Relaxed structures from a DFT study of gaseous borazine

They can include metastable forms and fragments. An ion may have rearranged or come apart. Learned potentials proposed many of the starting structures.

The neutral form of the molecule with SMILES B1NBNBN1 (3 B, 6 H and 3 N atoms, singlet), relaxed in ωB97X-D3(BJ):
12
pbc="F F F"
B -1.141 -0.835 -0.316
N 0.147 -1.089 -0.883
B 1.292 -0.284 -0.592
N 1.11 0.813 0.307
B -0.151 1.12 0.906
N -1.257 0.277 0.575
H -2.084 -1.527 -0.576
H 0.252 -1.868 -1.512
H 2.36 -0.52 -1.08
H 1.903 1.393 0.527
H -0.276 2.046 1.657
H -2.154 0.474 0.987

The cation of the molecule with SMILES B1NBNBN1 (3 B, 6 H and 3 N atoms, charge +1, doublet), relaxed in ωB97X-D3(BJ):
12
pbc="F F F"
B -1.373 -0.435 -0.054
N -0.383 -0.953 -0.987
B 0.964 -0.611 -0.998
N 1.319 0.465 0.016
B 0.375 0.994 1.082
N -0.928 0.531 0.939
H -2.497 -0.806 -0.086
H -0.704 -1.637 -1.661
H 1.814 -1.042 -1.699
H 2.247 0.887 -0.047
H 0.792 1.737 1.903
H -1.626 0.87 1.591

The neutral form of the molecule with SMILES [B]1NBNBN1 (3 B, 5 H and 3 N atoms, doublet), relaxed in ωB97X-D3(BJ):
11
pbc="F F F"
B -0.437 -1.603 -0.042
N 0.93 -1.233 -0.166
B 1.333 0.142 -0.134
N 0.306 1.122 0.029
B -1.079 0.792 0.159
N -1.429 -0.598 0.12
H 1.631 -1.946 -0.281
H 2.485 0.453 -0.24
H 0.57 2.093 0.053
H -1.915 1.638 0.293
H -2.396 -0.861 0.208

The cation of the molecule with SMILES [B]1NBNBN1 (3 B, 5 H and 3 N atoms, charge +1, singlet), relaxed in ωB97X-D3(BJ):
11
pbc="F F F"
B -0.352 -1.316 -0.03
N 0.978 -1.288 -0.173
B 1.363 0.156 -0.141
N 0.29 1.084 0.025
B -1.104 0.809 0.164
N -1.492 -0.634 0.129
H 1.665 -2.019 -0.286
H 2.504 0.447 -0.252
H 0.551 2.061 0.047
H -1.949 1.626 0.299
H -2.453 -0.928 0.217

The anion of the molecule with SMILES [B]1NBNBN1 (3 B, 5 H and 3 N atoms, charge -1, singlet), relaxed in ωB97X-D3(BJ):
11
pbc="F F F"
B -0.468 -1.749 -0.04
N 0.916 -1.207 -0.163
B 1.319 0.145 -0.136
N 0.309 1.154 0.027
B -1.073 0.777 0.158
N -1.398 -0.595 0.122
H 1.626 -1.909 -0.278
H 2.481 0.477 -0.246
H 0.568 2.124 0.049
H -1.915 1.639 0.294
H -2.364 -0.854 0.214
